Relaxed structures: CdS0.75Se0.25/CdS on CdS(001)

Each layer is strained to the substrate's lattice, and an alloy is one quasirandom cell.

Bulk CdS0.75Se0.25, strained in its (001) plane (16 Cd, 12 S and 4 Se atoms), relaxed in r2SCAN+rVV10:
32
Lattice="8.2915 0 0 0 8.2915 0 0 0 12.0349" pbc="T T T"
Cd 0.063 4.142 0.699
Cd 4.082 4.147 0.712
Cd 0.007 0.005 0.756
Cd 4.139 0 0.769
S 2.065 0.015 2.237
S 6.226 0.016 2.234
S 2.065 4.131 2.242
Se 6.225 4.131 2.239
Cd 2.071 2.07 3.729
Cd 2.017 6.22 3.672
Cd 6.221 2.015 3.811
Cd 6.28 6.278 3.754
S 0.03 2.065 5.246
S 4.116 2.065 5.24
Se 4.119 6.225 5.247
S 0.033 6.226 5.251
Cd 0.067 0.002 6.729
Cd 0.061 4.143 6.717
Cd 4.079 0.059 6.787
Cd 4.085 4.085 6.774
S 2.057 0.007 8.299
Se 6.234 0.007 8.287
S 2.057 4.138 8.297
Se 6.234 4.139 8.287
Cd 2.068 2.068 9.777
Cd 2.073 6.223 9.764
Cd 6.222 2.073 9.905
Cd 6.217 6.218 9.892
S 0.037 2.058 11.301
S 4.107 2.058 11.303
S 0.037 6.234 11.3
S 4.107 6.234 11.302

A superlattice of the two layers (48 Cd, 42 S and 6 Se atoms), relaxed in r2SCAN:
96
Lattice="8.2915 0 0 0 8.2915 0 0 0 35.6414" pbc="T T T"
Cd 0.048 4.135 0.695
Cd 4.096 4.145 0.718
Cd 4.152 0.002 0.78
Cd 8.286 0.013 0.755
S 2.063 0.016 2.226
S 2.062 4.128 2.23
S 6.23 0.019 2.251
Se 6.228 4.129 2.256
Cd 2.069 2.071 3.726
Cd 2.018 6.219 3.664
Cd 6.221 2.017 3.825
Cd 6.282 6.277 3.762
S 4.111 2.065 5.243
Se 4.116 6.225 5.245
S 0.034 2.065 5.251
S 0.039 6.226 5.253
Cd 0.065 0.001 6.732
Cd 0.06 4.145 6.719
Cd 4.079 0.056 6.788
Cd 4.086 4.088 6.775
S 2.056 0.007 8.299
Se 6.232 0.006 8.289
S 2.058 4.14 8.296
Se 6.233 4.14 8.288
Cd 2.069 2.07 9.773
Cd 2.073 6.223 9.762
Cd 6.22 2.074 9.905
Cd 6.215 6.219 9.896
S 0.04 2.059 11.297
S 4.105 2.058 11.303
S 0.039 6.234 11.3
S 4.104 6.235 11.303
Cd 0.066 4.141 12.732
Cd 4.077 4.147 12.748
Cd 0.012 0.007 12.789
Cd 4.133 0 12.806
S 2.064 0.017 14.283
S 6.227 0.02 14.254
S 2.063 4.128 14.288
Se 6.225 4.128 14.261
Cd 2.003 6.22 15.714
Cd 6.218 2.015 15.835
Cd 2.072 2.07 15.786
Cd 6.29 6.279 15.764
S 0.012 2.064 17.28
S 4.133 2.063 17.279
S 0.015 6.228 17.289
Se 4.134 6.226 17.262
Cd 8.291 4.141 18.75
Cd 0.008 0.005 18.768
Cd 4.138 0.047 18.813
Cd 4.147 4.096 18.795
S 6.232 0.01 20.246
S 2.06 4.135 20.242
S 6.232 4.135 20.24
S 2.059 0.01 20.265
Cd 2.063 2.078 21.728
Cd 6.228 2.074 21.723
Cd 2.071 6.213 21.706
Cd 6.221 6.217 21.702
S 4.148 2.074 23.179
S 8.29 2.074 23.198
S 4.148 6.217 23.17
S 8.29 6.217 23.176
Cd 4.147 4.148 24.644
Cd 0 8.286 24.65
Cd 4.147 8.289 24.642
Cd 0 4.151 24.652
S 2.075 4.147 26.113
S 6.217 4.147 26.113
S 2.075 8.29 26.113
S 6.217 8.29 26.113
Cd 2.073 2.073 27.579
Cd 6.219 2.073 27.578
Cd 2.074 6.218 27.581
Cd 6.219 6.218 27.58
S 0 2.075 29.046
S 4.147 2.075 29.046
S 0 6.216 29.046
S 4.147 6.216 29.045
Cd 8.288 -0.001 30.508
Cd 0 4.146 30.519
Cd 4.146 4.146 30.516
Cd 4.15 8.29 30.506
S 2.075 4.148 31.986
S 6.217 4.149 31.987
S 2.075 8.289 31.962
S 6.217 8.289 31.98
Cd 2.081 2.061 33.434
Cd 6.211 2.07 33.446
Cd 2.075 6.23 33.444
Cd 6.216 6.221 33.456
S 0.006 2.056 34.891
S 4.14 2.056 34.917
S 0.006 6.236 34.915
S 4.14 6.237 34.923
